Relaxed crystal structures

K2NaH2IO6·4H2O (P-1), relaxed in r2SCAN:
{"group": "P-1", "cell": {"a": 6.76, "b": 7.29, "c": 10.679, "alpha": 97.79, "beta": 108.37, "gamma": 93.33}, "sites": [["K", "2i", 0.0635, 0.3079, 0.1497], ["K", "2i", 0.1106, 0.347, 0.6284], ["Na", "2i", 0.283, 0.8075, 0.2311], ["H", "2i", 0.0862, 0.1022, 0.3806], ["H", "2i", 0.1552, 0.1481, 0.8648], ["H", "2i", 0.1775, 0.3585, 0.9314], ["H", "2i", 0.3225, 0.1203, 0.389], ["H", "2i", 0.3117, 0.0217, 0.5741], ["H", "2i", 0.3492, 0.6131, -0.0136], ["H", "2i", 0.3635, 0.6448, 0.4683], ["H", "2i", 0.3541, 0.0226, 0.042], ["H", "2i", 0.3904, 0.4786, 0.3686], ["H", "2i", 0.4287, 0.5026, 0.107], ["I", "2i", 0.3604, 0.824, 0.7512], ["O", "2i", 0.078, 0.2604, 0.8681], ["O", "2i", 0.0975, 0.7416, 0.6329], ["O", "2i", 0.2118, 0.0332, 0.399], ["O", "2i", 0.2607, 0.9536, 0.8752], ["O", "2i", 0.3082, 0.5853, 0.3735], ["O", "2i", 0.3096, 0.5701, 0.0602], ["O", "2i", 0.353, 0.069, 0.1338], ["O", "2i", 0.3614, 0.0568, 0.6724], ["O", "2i", 0.3758, 0.6145, 0.8324], ["O", "2i", 0.4981, 0.7258, 0.6352]]}

SrAlIO6 (P-31c), relaxed in r2SCAN:
{"group": "P-31c", "cell": {"a": 5.035, "c": 10.849}, "sites": [["Sr", "2b", 0, 0, 0], ["Al", "2c", "1/3", "2/3", 0.25], ["I", "2d", "2/3", "1/3", 0.25], ["O", "12i", 0.0043, 0.3825, 0.6523]]}

SrAlIO6 (P312), relaxed in r2SCAN:
{"group": "P312", "cell": {"a": 5.034, "c": 5.426}, "sites": [["Sr", "1a", 0, 0, 0], ["I", "1d", "1/3", "2/3", 0.5], ["Al", "1f", "2/3", "1/3", 0.5], ["O", "6l", 0.0042, 0.3824, 0.3047]]}
